Relaxed point defects in HgCd3Li4S6 (P42cm)

Each is one defect in a periodic cell, named by the atoms that it adds and removes. Nearby atoms may have rearranged, and its site needn't be the most stable one. Unless it was free, the lattice is the bulk crystal's, which may come from another functional.

One S vacancy (Cd24Hg8Li32S47, charge +2), loosely relaxed in r2SCAN+rVV10:
111
Lattice="11.5895 0 0 0 11.5895 0 0 0 17.5058" pbc="T T T"
Hg 5.81 5.806 0.02
S 1.461 1.459 1.444
S 7.252 1.456 1.471
S 4.341 4.337 1.514
S 10.107 4.355 1.476
S 1.461 7.252 1.469
S 7.259 7.257 1.519
S 4.358 10.105 1.474
S 10.124 10.123 1.519
Cd 0 2.904 2.865
Cd 5.834 2.902 2.94
Cd 2.905 5.831 2.941
Cd 11.585 8.647 2.94
Cd 2.906 11.588 2.864
Cd 8.65 11.582 2.94
Cd 8.694 5.792 2.976
Cd 5.794 8.691 2.976
S 4.347 1.413 4.511
S 10.154 1.468 4.509
S 1.415 4.344 4.512
S 7.251 4.335 4.54
S 4.338 7.247 4.54
S 10.169 7.221 4.546
S 1.472 10.151 4.508
S 7.224 10.167 4.545
Li 3.24 3.237 5.286
Li 11.261 11.258 5.33
Li 8.639 8.637 5.575
Li 5.8 0.023 5.731
Li 8.682 2.872 5.663
Li 0.025 5.797 5.731
Li 5.838 5.835 5.653
Li 2.875 8.68 5.663
Li 11.521 2.967 5.807
Li 2.97 11.518 5.805
Li 5.862 2.9 6.044
Li 2.903 5.859 6.045
Li 11.586 8.621 6.046
Li 8.623 11.584 6.045
Li 8.736 5.742 6.061
Li 5.745 8.733 6.06
S 4.378 4.376 7.104
S 7.253 7.251 7.124
S 10.111 10.108 7.135
S 7.252 1.454 7.194
S 10.204 4.265 7.195
S 1.457 7.249 7.194
S 4.268 10.201 7.193
Cd 8.676 2.905 8.729
Cd 8.637 8.636 8.722
Cd 2.904 8.679 8.73
Hg 11.554 5.839 8.779
Hg 5.911 5.911 8.823
Hg 5.837 11.556 8.781
Cd 3.355 3.355 9.061
Hg 11.174 11.176 9.105
S 4.349 1.434 10.244
S 7.243 4.317 10.239
S 1.428 4.35 10.244
S 4.321 7.245 10.237
S 10.111 7.268 10.239
S 7.269 10.109 10.239
S 10.104 1.475 10.264
S 1.47 10.105 10.264
Cd 8.684 5.784 11.737
Cd 5.785 8.684 11.738
Cd 2.876 0.02 11.765
Cd 0.021 2.875 11.767
Cd 5.818 2.874 11.776
Cd 2.876 5.82 11.776
Cd -0.001 8.65 11.779
Cd 8.649 11.587 11.779
S 1.44 1.438 13.299
S 7.233 1.439 13.312
S 4.352 4.35 13.264
S 10.153 4.348 13.261
S 1.439 7.233 13.313
S 7.232 7.231 13.265
S 10.15 10.149 13.271
S 4.349 10.153 13.261
Li 2.902 2.9 14.401
Li 8.699 2.903 14.403
Li 2.904 8.698 14.403
Li 8.69 8.689 14.386
Li 5.793 5.791 14.452
Li 11.58 5.786 14.468
Li 5.786 11.579 14.468
Li 11.585 11.584 14.467
Li 5.791 2.901 14.841
Li 11.586 2.898 14.836
Li 2.903 5.79 14.84
Li 8.682 5.801 14.816
Li 5.802 8.68 14.816
Li 11.583 8.694 14.843
Li 2.899 11.585 14.837
Li 8.694 11.582 14.844
S 4.334 1.46 15.941
S 10.128 1.459 15.942
S 1.462 4.333 15.939
S 7.252 4.343 15.938
S 4.345 7.249 15.938
S 10.116 7.256 15.937
S 1.461 10.126 15.942
S 7.257 10.115 15.937
Cd 2.92 2.919 17.485
Cd 8.689 2.905 17.479
Hg 11.578 5.793 17.493
Cd 2.907 8.687 17.477
Cd 8.686 8.684 17.502
Hg 5.795 11.577 17.493
Hg 11.564 11.561 17.503

One S vacancy (Cd24Hg8Li32S47, charge -2), loosely relaxed in r2SCAN+rVV10:
111
Lattice="11.5895 0 0 0 11.5895 0 0 0 17.5058" pbc="T T T"
Cd 8.784 2.866 0.02
Cd 2.871 8.78 0.02
Hg 0.725 0.699 0.053
Hg 5.725 5.72 0.117
Hg 11.541 5.696 0.119
Cd 8.803 8.8 0.083
Hg 5.694 11.538 0.119
S 10.356 10.354 1.318
S 4.162 4.163 1.417
S 7.259 1.447 1.483
S 1.451 7.256 1.484
S 7.265 7.266 1.489
S 10.326 4.085 1.647
S 4.081 10.329 1.646
Cd 2.411 0.507 2.946
Cd 0.496 2.424 2.947
Cd 5.746 2.859 2.936
Cd 2.861 5.744 2.939
Cd 8.782 5.709 2.878
Cd 5.705 8.786 2.877
Cd 11.559 8.797 2.884
Cd 8.801 11.558 2.885
S 10.11 1.433 4.542
S 7.217 4.369 4.46
S 4.367 7.22 4.461
S 10.142 7.255 4.455
S 1.431 10.116 4.538
S 7.253 10.144 4.454
S 4.4 1.45 4.574
S 1.448 4.407 4.58
Li 2.914 2.917 5.606
Li 8.668 2.913 5.581
Li 2.909 8.671 5.579
Li 8.692 8.695 5.591
Li 5.79 5.793 5.666
Li 11.573 5.836 5.668
Li 5.831 11.577 5.663
Li 11.574 11.578 5.665
Li 8.71 0.016 5.992
Li 5.785 2.883 6.021
Li 11.572 2.91 5.962
Li 2.88 5.786 6.027
Li 8.684 5.807 5.969
Li 0.013 8.712 5.991
Li 5.805 8.686 5.969
Li 2.907 11.575 5.959
S 1.452 1.455 7.141
S 7.252 7.253 7.149
S 7.264 1.456 7.178
S 4.35 4.35 7.182
S 10.116 4.352 7.153
S 1.453 7.267 7.18
S 4.349 10.119 7.153
S 10.117 10.119 7.168
Hg 0.006 0.004 8.737
Cd 2.887 2.886 8.697
Cd 8.708 2.897 8.716
Cd 2.9 8.707 8.716
Cd 8.686 8.688 8.715
Hg 5.79 0.009 8.751
Hg 0.006 5.791 8.754
Hg 5.803 5.798 8.765
S 4.308 1.456 10.238
S 10.129 1.452 10.246
S 1.455 4.308 10.238
S 7.261 4.328 10.241
S 4.331 7.257 10.24
S 10.124 7.26 10.238
S 1.454 10.127 10.245
S 7.258 10.125 10.238
Cd 5.777 2.896 11.723
Cd 2.898 5.775 11.723
Cd 8.686 5.805 11.731
Cd 5.808 8.681 11.73
Cd 11.579 8.696 11.749
Cd 11.587 2.881 11.755
Cd 2.884 11.584 11.753
Cd 8.698 11.577 11.751
S 1.418 1.414 13.302
S 7.201 1.429 13.255
S 4.364 4.362 13.289
S 10.133 4.368 13.262
S 1.432 7.199 13.253
S 7.226 7.223 13.298
S 4.371 10.129 13.261
S 10.13 10.128 13.305
Li 2.895 2.891 14.415
Li 8.7 2.862 14.4
Li 2.869 8.692 14.395
Li 5.797 5.793 14.541
Li 11.584 5.776 14.496
Li 8.673 8.674 14.466
Li 5.781 11.579 14.493
Li 11.564 11.561 14.622
Li 5.819 2.899 14.846
Li 11.559 2.895 14.834
Li 2.902 5.815 14.847
Li 8.684 5.773 14.845
Li 11.576 8.633 14.842
Li 5.776 8.681 14.846
Li 2.901 11.55 14.831
Li 8.636 11.577 14.848
S 10.036 1.487 15.843
S 1.491 10.028 15.837
S 4.356 1.448 15.913
S 1.452 4.352 15.918
S 7.26 4.333 16.001
S 10.113 7.214 15.997
S 4.336 7.256 16
S 7.216 10.111 15.997
Cd 2.631 2.624 17.496

One S vacancy (Cd24Hg8Li32S47, charge -1, atomic moments summing to 0.6 μB), relaxed in r2SCAN+rVV10:
111
Lattice="11.5895 0 0 0 11.5895 0 0 0 17.5058" pbc="T T T"
Cd 2.644 2.638 0.007
Cd 8.761 2.87 0.02
Cd 2.874 8.758 0.02
Hg 5.745 5.741 0.099
Hg 11.542 5.725 0.09
Cd 8.797 8.795 0.061
Hg 5.726 11.538 0.09
Hg 0.664 0.653 0.282
S 10.349 10.348 1.321
S 4.176 4.175 1.408
S 7.255 1.444 1.487
S 1.448 7.253 1.487
S 7.272 7.273 1.482
S 10.299 4.126 1.617
S 4.125 10.3 1.617
Cd 2.481 0.389 2.879
Cd 0.383 2.49 2.886
Cd 5.758 2.878 2.923
Cd 8.763 5.726 2.892
Cd 2.879 5.755 2.925
Cd 5.724 8.764 2.892
Cd 11.543 8.771 2.884
Cd 8.774 11.542 2.885
S 4.321 1.447 4.493
S 10.163 1.423 4.496
S 1.446 4.326 4.499
S 7.218 4.36 4.461
S 4.359 7.219 4.461
S 10.145 7.249 4.459
S 7.248 10.146 4.459
S 1.421 10.167 4.491
Li 2.905 2.907 5.643
Li 8.693 2.903 5.56
Li 11.582 5.793 5.632
Li 2.9 8.696 5.558
Li 8.687 8.688 5.599
Li 5.789 11.584 5.628
Li 5.792 5.794 5.672
Li 11.575 11.577 5.709
Li 8.703 -0.001 5.986
Li 5.773 2.891 5.998
Li 11.583 2.892 5.98
Li 2.89 5.775 6.001
Li 8.686 5.802 5.988
Li 5.801 8.687 5.988
Li 11.587 8.705 5.985
Li 2.891 11.584 5.976
S 7.25 1.455 7.13
S 10.124 4.339 7.14
S 1.453 7.253 7.131
S 4.337 10.127 7.139
S 1.453 1.454 7.167
S 4.339 4.339 7.171
S 7.249 7.251 7.157
S 10.12 10.121 7.164
Hg 5.8 -0.001 8.741
Cd 2.893 2.893 8.726
Cd 8.689 2.891 8.694
Hg 11.587 5.801 8.742
Cd 2.893 8.689 8.694
Cd 8.687 8.688 8.723
Hg 5.797 5.793 8.773
Hg 11.586 11.583 8.774
S 4.336 1.456 10.241
S 10.108 1.456 10.239
S 1.455 4.336 10.241
S 7.259 4.321 10.236
S 4.323 7.258 10.234
S 10.128 7.258 10.244
S 1.457 10.106 10.24
S 7.256 10.129 10.243
Cd 5.799 2.89 11.745
Cd 11.581 2.888 11.729
Cd 2.892 5.797 11.744
Cd 8.687 5.793 11.727
Cd 5.795 8.684 11.726
Cd 2.89 11.579 11.729
Cd 11.582 8.69 11.763
Cd 8.692 11.58 11.762
S 1.421 1.419 13.275
S 7.229 1.439 13.302
S 4.36 4.359 13.293
S 10.139 4.358 13.273
S 1.44 7.226 13.302
S 7.225 7.223 13.288
S 4.36 10.135 13.272
S 10.144 10.142 13.314
Li 2.89 2.887 14.398
Li 8.737 2.857 14.446
Li 2.861 8.731 14.444
Li 8.678 8.677 14.437
Li 5.795 5.792 14.522
Li 11.579 5.785 14.491
Li 5.788 11.576 14.489
Li 11.582 11.58 14.593
Li 11.572 2.892 14.805
Li 8.682 5.776 14.838
Li 5.779 8.68 14.838
Li 2.896 11.567 14.803
Li 5.804 2.897 14.86
Li 2.899 5.799 14.861
Li 11.588 8.69 14.889
Li 8.693 11.588 14.892
S 4.318 1.446 15.942
S 10.147 1.468 15.949
S 1.449 4.314 15.946
S 1.471 10.141 15.945
S 7.263 4.328 16.001
S 10.117 7.226 15.986
S 4.331 7.26 16.001
S 7.229 10.116 15.986

One Hg vacancy (Cd24Hg7Li32S48, charge -2), relaxed in r2SCAN+rVV10:
111
Lattice="11.5895 0 0 0 11.5895 0 0 0 17.5058" pbc="T T T"
Hg 5.798 5.798 0.009
Cd 2.802 2.803 0.063
Hg 11.588 5.793 0.053
Cd 8.792 8.79 0.061
Hg 5.792 11.586 0.054
S 1.305 1.305 1.338
S 10.285 10.287 1.338
S 7.265 1.456 1.525
S 4.321 4.323 1.479
S 10.129 4.32 1.525
S 1.459 7.265 1.523
S 7.273 7.271 1.479
S 4.32 10.127 1.524
Cd 2.801 0.084 2.884
Cd 0.086 2.8 2.885
Cd 11.504 8.786 2.885
Cd 8.788 11.503 2.886
Cd 5.786 2.893 2.952
Cd 2.893 5.786 2.953
Cd 8.697 5.801 2.953
Cd 5.802 8.695 2.953
S 4.349 1.433 4.522
S 10.141 1.448 4.522
S 1.434 4.347 4.523
S 7.227 4.362 4.527
S 4.363 7.225 4.527
S 10.155 7.24 4.524
S 1.449 10.139 4.521
S 7.241 10.154 4.523
Li 2.894 2.893 5.618
Li 8.689 2.901 5.619
Li 2.901 8.688 5.619
Li 8.695 8.695 5.618
Li 0 -0.001 5.663
Li 5.795 -0.001 5.691
Li 0 5.794 5.691
Li 5.795 5.794 5.706
Li 8.701 0.015 5.994
Li 5.786 2.888 6.017
Li 11.574 2.888 5.994
Li 2.889 5.785 6.018
Li 8.7 5.803 6.018
Li 0.016 8.699 5.994
Li 5.803 8.7 6.017
Li 2.889 11.573 5.993
S 1.454 1.453 7.154
S 7.252 1.457 7.174
S 4.334 4.333 7.171
S 10.132 4.336 7.174
S 1.457 7.252 7.174
S 7.255 7.254 7.171
S 4.337 10.132 7.174
S 10.136 10.135 7.155
Cd 2.886 2.885 8.709
Cd 8.698 2.89 8.727
Cd 2.89 8.7 8.727
Cd 8.703 8.703 8.708
Hg -0.001 0 8.766
Hg 5.793 0 8.787
Hg 0 5.794 8.787
Hg 5.794 5.794 8.768
S 4.301 1.453 10.239
S 10.128 1.46 10.249
S 1.453 4.301 10.238
S 7.258 4.332 10.234
S 4.331 7.257 10.234
S 10.136 7.287 10.237
S 1.461 10.13 10.249
S 7.285 10.135 10.238
Cd 5.775 2.895 11.716
Cd 2.894 5.775 11.716
Cd 8.695 5.814 11.717
Cd 5.812 8.694 11.717
Cd 2.87 0.008 11.778
Cd 0.008 2.869 11.778
Cd 11.581 8.719 11.775
Cd 8.718 11.58 11.775
S 7.204 1.443 13.245
S 10.146 4.385 13.245
S 1.444 7.205 13.244
S 4.384 10.144 13.246
S 1.414 1.414 13.327
S 4.352 4.352 13.272
S 7.235 7.236 13.272
S 10.174 10.173 13.325
Li 8.74 2.849 14.389
Li 2.891 2.892 14.427
Li 2.847 8.741 14.39
Li 8.696 8.697 14.427
Li 5.793 0 14.479
Li 0 5.796 14.479
Li 5.794 5.794 14.495
Li 11.586 -0.001 14.809
Li 5.816 2.899 14.82
Li 2.898 5.817 14.82
Li 8.689 5.773 14.82
Li 5.771 8.691 14.821
Li 8.673 0.023 14.87
Li 11.566 2.914 14.873
Li 0.017 8.679 14.869
Li 2.907 11.572 14.878
S 4.354 1.479 15.949
S 10.059 1.528 15.852
S 7.252 4.337 15.95
S 1.478 4.354 15.949
S 10.111 7.235 15.948
S 1.526 10.059 15.854
S 7.236 10.111 15.948
S 4.337 7.251 15.951
Cd 8.752 2.832 17.484
Cd 2.832 8.751 17.484

One Hg vacancy (Cd24Hg7Li32S48, charge -1, atomic moments summing to 0.7 μB), relaxed in r2SCAN+rVV10:
111
Lattice="11.5895 0 0 0 11.5895 0 0 0 17.5058" pbc="T T T"
Cd 2.81 2.812 0.021
Hg 5.795 5.796 0.012
Cd 8.779 8.78 0.02
Hg 11.588 5.794 0.054
Hg 5.793 11.588 0.054
S 1.314 1.313 1.366
S 10.277 10.276 1.367
S 7.266 1.462 1.518
S 4.309 4.308 1.474
S 10.126 4.32 1.518
S 1.462 7.266 1.518
S 7.282 7.282 1.474
S 4.322 10.124 1.518
Cd 2.819 0.05 2.909
Cd 0.051 2.819 2.91
Cd 11.538 8.769 2.91
Cd 8.77 11.537 2.909
Cd 5.79 2.891 2.961
Cd 2.892 5.789 2.961
Cd 8.698 5.798 2.961
Cd 5.799 8.697 2.961
S 4.341 1.432 4.511
S 10.142 1.447 4.524
S 1.433 4.34 4.511
S 7.225 4.364 4.518
S 4.365 7.223 4.519
S 10.157 7.247 4.512
S 1.449 10.139 4.524
S 7.248 10.156 4.511
Li 2.892 2.891 5.625
Li 8.686 2.903 5.623
Li 2.905 8.684 5.624
Li 8.697 8.697 5.626
Li 5.794 -0.001 5.687
Li 0 5.794 5.687
Li 5.795 5.794 5.71
Li 0 11.588 5.678
Li 8.699 0.014 6.012
Li 5.785 2.891 6.028
Li 11.574 2.889 6.012
Li 2.891 5.784 6.028
Li 8.698 5.804 6.028
Li 0.015 8.698 6.013
Li 5.804 8.697 6.028
Li 2.89 11.574 6.012
S 1.454 1.453 7.158
S 7.248 1.458 7.171
S 4.333 4.333 7.17
S 10.13 4.34 7.171
S 1.458 7.248 7.172
S 7.256 7.255 7.17
S 4.341 10.131 7.171
S 10.135 10.135 7.158
Cd 2.888 2.886 8.715
Cd 8.696 2.893 8.726
Cd 2.891 8.698 8.726
Cd 8.702 8.701 8.715
Hg 5.795 -0.001 8.788
Hg 11.588 0 8.773
Hg 0 5.793 8.788
Hg 5.793 5.796 8.772
S 4.305 1.452 10.241
S 10.125 1.464 10.246
S 1.454 4.303 10.241
S 7.257 4.332 10.234
S 4.329 7.26 10.234
S 10.136 7.283 10.241
S 1.462 10.127 10.247
S 7.285 10.135 10.241
Cd 5.779 2.895 11.711
Cd 2.895 5.778 11.711
Cd 8.693 5.81 11.712
Cd 5.81 8.693 11.712
Cd 2.871 0.006 11.766
Cd 0.007 2.87 11.766
Cd 11.583 8.717 11.765
Cd 8.718 11.582 11.765
S 1.406 1.407 13.325
S 7.208 1.445 13.251
S 4.351 4.351 13.272
S 10.144 4.38 13.251
S 1.446 7.209 13.251
S 7.238 7.238 13.272
S 4.379 10.143 13.252
S 10.181 10.182 13.325
Li 8.743 2.846 14.396
Li 2.887 2.887 14.41
Li 2.845 8.744 14.398
Li 8.7 8.701 14.41
Li 5.793 0 14.471
Li 0 5.795 14.471
Li 5.794 5.794 14.487
Li 8.681 0.026 14.84
Li 11.588 -0.001 14.825
Li 5.812 2.899 14.807
Li 11.563 2.907 14.841
Li 2.899 5.813 14.806
Li 8.689 5.777 14.807
Li 0.023 8.684 14.84
Li 5.775 8.69 14.807
Li 2.903 11.566 14.844
S 4.346 1.469 15.948
S 10.066 1.521 15.88
S 1.468 4.347 15.947
S 10.12 7.243 15.947
S 1.52 10.067 15.88
S 7.242 10.121 15.947
S 7.245 4.343 15.955
S 4.343 7.246 15.956
Cd 8.739 2.848 17.483
Cd 2.846 8.74 17.484

One Cd vacancy (Cd23Hg8Li32S48, charge -2), relaxed in r2SCAN+rVV10:
111
Lattice="11.5895 0 0 0 11.5895 0 0 0 17.5058" pbc="T T T"
Hg 5.784 0.012 0.052
Hg 0.149 0.131 0.148
Cd 2.806 2.828 0.057
Cd 8.789 2.967 0.057
Hg 11.445 5.659 0.148
Hg 5.81 5.781 0.053
S 1.448 7.243 1.443
S 10.142 10.138 1.441
S 7.268 1.467 1.464
S 4.324 4.327 1.465
S 7.286 7.247 1.499
S 4.306 10.136 1.499
S 1.313 1.666 1.676
S 10.276 4.133 1.674
Cd 2.809 0.094 2.897
Cd 5.797 2.897 2.946
Cd 8.782 5.703 2.896
Cd 0.002 8.692 2.931
Cd 8.746 0.027 2.966
Cd 2.846 5.767 2.967
Cd 5.797 8.692 2.961
S 4.376 1.424 4.512
S 7.218 4.37 4.512
S 4.369 7.249 4.512
S 10.139 7.249 4.507
S 1.454 10.134 4.507
S 7.225 10.134 4.511
S 10.052 1.344 4.591
S 1.543 4.449 4.591
Li 0.004 2.895 5.547
Li 2.924 2.931 5.567
Li 8.675 2.866 5.566
Li 0.04 5.812 5.636
Li 2.902 8.68 5.625
Li 8.692 8.705 5.625
Li 11.554 11.57 5.638
Li 5.781 5.801 5.692
Li 5.813 11.583 5.691
Li 2.885 0.011 6.01
Li 5.798 2.897 6.024
Li 8.709 5.784 6.011
Li 0.002 8.692 6.017
Li 5.797 8.692 6.017
Li 8.727 0.029 6.053
Li 2.868 5.765 6.053
S 1.414 1.509 7.095
S 10.18 4.285 7.095
S 7.228 1.453 7.206
S 4.367 4.341 7.207
S 7.262 7.243 7.183
S 1.466 7.288 7.207
S 4.331 10.14 7.183
S 10.128 10.095 7.207
Hg 0.029 0.046 8.684
Cd 2.851 2.895 8.674
Cd 8.74 2.901 8.674
Hg 11.563 5.752 8.684
Cd 2.896 8.715 8.748
Cd 8.695 8.671 8.749
Hg 5.776 0.025 8.779
Hg 5.816 5.773 8.78
S 4.292 1.487 10.246
S 10.138 1.459 10.237
S 1.452 4.336 10.236
S 7.298 4.308 10.246
S 10.147 7.226 10.248
S 1.443 10.158 10.247
S 4.339 7.256 10.251
S 7.251 10.129 10.251
Cd 2.884 0.011 11.738
Cd 8.7 0.005 11.722
Cd 0.001 2.897 11.73
Cd 5.795 2.897 11.716
Cd 2.891 5.789 11.722
Cd 8.708 5.783 11.738
Cd 0.001 8.692 11.72
Cd 5.796 8.692 11.731
S 1.433 1.444 13.294
S 7.232 1.439 13.275
S 10.158 4.35 13.294
S 4.359 4.355 13.275
S 1.442 7.235 13.277
S 7.238 7.229 13.276
S 10.149 10.147 13.278
S 4.353 10.154 13.276
Li 2.882 2.919 14.432
Li 8.71 2.874 14.433
Li 2.892 8.703 14.412
Li 8.7 8.679 14.413
Li 5.786 0.006 14.483
Li 11.572 0.009 14.509
Li 0.019 5.785 14.509
Li 5.806 5.787 14.483
Li 2.891 0.005 14.818
Li 0.001 2.897 14.847
Li 5.796 2.897 14.827
Li 2.903 5.799 14.828
Li 8.7 5.788 14.818
Li 0 8.691 14.824
Li 5.795 8.691 14.802
Li 8.688 11.584 14.828
S 10.123 1.448 15.939
S 4.321 1.467 15.937
S 1.469 4.345 15.938
S 7.271 4.326 15.938
S 10.14 7.242 15.932
S 4.348 7.262 15.93
S 1.451 10.139 15.93
S 7.243 10.121 15.93
Cd 2.884 8.693 17.492
Cd 8.708 8.689 17.492

One Cd vacancy (Cd23Hg8Li32S48, charge -1, atomic moments summing to 0.7 μB), relaxed in r2SCAN+rVV10:
111
Lattice="11.5895 0 0 0 11.5895 0 0 0 17.5058" pbc="T T T"
Hg 5.783 0.015 0.045
Hg 5.808 5.781 0.045
Hg 0.167 0.132 0.131
Cd 2.792 2.833 0.053
Cd 8.8 2.96 0.053
Hg 11.425 5.66 0.132
S 1.436 7.239 1.441
S 10.157 10.143 1.44
S 7.272 1.473 1.466
S 4.323 4.321 1.465
S 7.29 7.24 1.501
S 4.302 10.142 1.499
S 1.301 1.667 1.691
S 10.291 4.125 1.694
Cd 2.806 0.088 2.901
Cd 5.797 2.897 2.948
Cd 8.787 5.707 2.903
Cd 2.864 5.785 2.95
Cd 0.001 8.692 2.936
Cd 5.797 8.694 2.949
Cd 8.735 0.011 2.951
S 4.371 1.426 4.505
S 7.223 4.368 4.505
S 4.365 7.249 4.502
S 10.143 7.247 4.506
S 1.451 10.136 4.504
S 7.229 10.136 4.503
S 10.059 1.345 4.58
S 1.535 4.449 4.576
Li 0.002 2.896 5.637
Li 2.918 2.918 5.573
Li 8.674 2.874 5.574
Li 2.898 8.685 5.623
Li 8.696 8.7 5.622
Li 0.031 5.815 5.654
Li 5.786 5.799 5.682
Li 5.807 11.586 5.683
Li 11.561 11.566 5.653
Li 2.887 0.01 6.012
Li 5.796 2.898 6.019
Li 8.706 5.784 6.014
Li 0.003 8.692 6.021
Li 5.797 8.693 6.031
Li 8.71 0.006 6.066
Li 2.884 5.793 6.064
S 1.421 1.501 7.103
S 10.172 4.293 7.102
S 7.232 1.454 7.19
S 4.357 4.343 7.188
S 7.258 7.244 7.175
S 1.465 7.284 7.2
S 4.333 10.14 7.176
S 10.127 10.099 7.2
Hg 0.026 0.041 8.704
Cd 2.856 2.895 8.682
Cd 8.736 2.898 8.681
Hg 11.564 5.751 8.704
Cd 2.901 8.715 8.749
Cd 8.692 8.67 8.749
Hg 5.777 0.015 8.786
Hg 5.814 5.782 8.785
S 4.3 1.488 10.239
S 10.133 1.46 10.234
S 1.458 4.335 10.235
S 7.29 4.308 10.235
S 10.143 7.231 10.241
S 4.337 7.258 10.247
S 7.253 10.126 10.246
S 1.45 10.153 10.243
Cd 2.889 0.011 11.733
Cd 8.699 0.004 11.723
Cd 0.002 2.896 11.725
Cd 5.797 2.898 11.721
Cd 2.894 5.788 11.725
Cd 8.703 5.784 11.731
Cd 0.002 8.691 11.718
Cd 5.797 8.692 11.733
S 1.436 1.444 13.287
S 7.233 1.439 13.279
S 4.361 4.354 13.28
S 10.155 4.351 13.285
S 1.444 7.237 13.276
S 7.238 7.227 13.276
S 10.149 10.146 13.276
S 4.354 10.155 13.275
Li 2.881 2.918 14.43
Li 8.712 2.877 14.43
Li 2.894 8.701 14.41
Li 8.698 8.683 14.41
Li 5.786 0.007 14.482
Li 11.576 0.008 14.497
Li 0.016 5.786 14.497
Li 5.807 5.787 14.485
Li 2.889 0.007 14.811
Li 0.001 2.897 14.826
Li 5.796 2.896 14.83
Li 2.9 5.799 14.825
Li 8.702 5.785 14.809
Li 0 8.69 14.816
Li 5.795 8.691 14.803
Li 8.691 11.584 14.825
S 10.134 1.45 15.946
S 1.457 4.345 15.946
S 10.142 7.24 15.94
S 4.346 7.259 15.938
S 1.449 10.141 15.939
S 7.245 10.124 15.938
S 4.313 1.469 15.95
S 7.279 4.325 15.952
Cd 2.883 8.69 17.492
Cd 8.707 8.693 17.492

One interstitial S atom (Cd24Hg8Li32S49, charge -2), loosely relaxed in r2SCAN+rVV10:
113
Lattice="11.5895 0 0 0 11.5895 0 0 0 17.5058" pbc="T T T"
Hg 0.039 0.041 0.091
S 7.221 1.443 1.176
S 1.439 7.213 1.176
S 4.369 4.377 1.394
S 10.062 10.069 1.358
S 1.48 1.47 1.545
S 7.257 7.248 1.484
S 10.247 4.147 1.609
S 4.156 10.236 1.611
Cd 11.491 8.462 2.729
Cd 8.463 11.501 2.739
Cd 5.995 2.964 2.767
Cd 2.954 5.995 2.779
Cd 8.744 5.72 2.868
Cd 5.731 8.732 2.871
Cd 2.713 0.167 3.427
Cd 0.18 2.699 3.427
S 9.797 1.314 4.282
S 4.674 1.555 4.312
S 1.554 4.662 4.327
S 1.315 9.785 4.268
S 7.298 4.379 4.492
S 10.112 7.154 4.481
S 4.379 7.297 4.496
S 7.154 10.113 4.484
Li 3.021 3.007 5.159
Li 11.417 11.407 5.15
S 1.431 1.407 5.518
Li 8.61 8.61 5.487
Li 8.769 2.886 5.585
Li 5.839 5.838 5.587
Li 2.883 8.771 5.585
Li 5.712 0.009 5.651
Li 0.006 5.715 5.653
Li 5.849 2.899 5.912
Li 2.902 5.843 5.921
Li 11.588 8.618 5.892
Li 8.623 11.583 5.899
Li 8.738 5.739 6.022
Li 5.732 8.745 6.029
S 10.071 10.062 7.022
S 7.259 1.462 7.129
S 4.385 4.377 7.056
S 1.463 7.257 7.129
S 7.25 7.255 7.102
Li 2.579 0.371 7.209
Li 0.36 2.602 7.153
S 10.22 4.251 7.198
S 4.238 10.233 7.197
Hg 5.867 0.035 8.746
Cd 8.651 2.868 8.724
Hg 5.811 5.807 8.687
Hg 0.04 5.859 8.75
Cd 2.867 8.651 8.721
Cd 8.677 8.67 8.657
Hg 11.27 11.295 8.756
S 1.431 1.511 8.975
Cd 3.26 3.271 8.97
S 7.258 4.381 10.198
S 4.385 7.263 10.193
S 10.109 7.287 10.201
S 7.287 10.103 10.198
S 9.881 1.358 10.31
S 4.609 1.559 10.34
S 1.368 9.916 10.293
S 1.577 4.639 10.356
Cd 0.152 2.751 11.339
Cd 2.795 0.108 11.395
Cd 8.74 5.782 11.67
Cd 5.793 8.729 11.672
Cd 11.535 8.588 11.844
Cd 5.967 2.993 11.869
Cd 3.012 5.984 11.881
Cd 8.572 11.517 11.858
S 1.451 1.441 13.148
S 10.218 4.305 13.114
S 4.317 10.208 13.13
S 7.243 7.236 13.196
S 4.406 4.403 13.336
S 10.122 10.117 13.337
S 7.249 1.444 13.417
S 1.448 7.259 13.415
Li 2.899 2.895 14.316
Li 0.019 0.015 14.401
Li 8.795 2.906 14.357
Li 0.001 5.723 14.417
Li 8.66 8.654 14.396
Li 2.91 8.791 14.372
Li 5.727 11.588 14.435
Li 5.85 5.844 14.475
Li 2.872 0.043 14.614
Li 0.044 2.871 14.592
Li 8.748 5.757 14.642
Li 5.768 8.737 14.649
Li 8.693 0.007 14.928
Li 5.823 2.904 14.928
Li 2.905 5.822 14.927
Li 0.007 8.691 14.925
S 4.265 1.455 15.869
S 10.229 1.481 15.871
S 1.455 4.259 15.86
S 7.35 4.376 15.893
S 10.108 7.176 15.888
S 4.378 7.345 15.896
S 7.182 10.105 15.891
S 1.481 10.223 15.878
Cd 8.83 2.928 17.441
Hg 5.825 5.819 17.443
Cd 8.632 8.626 17.39
Cd 2.929 8.822 17.449
Cd 2.868 2.87 17.503
Hg 11.48 5.567 17.491
Hg 5.577 11.477 17.501
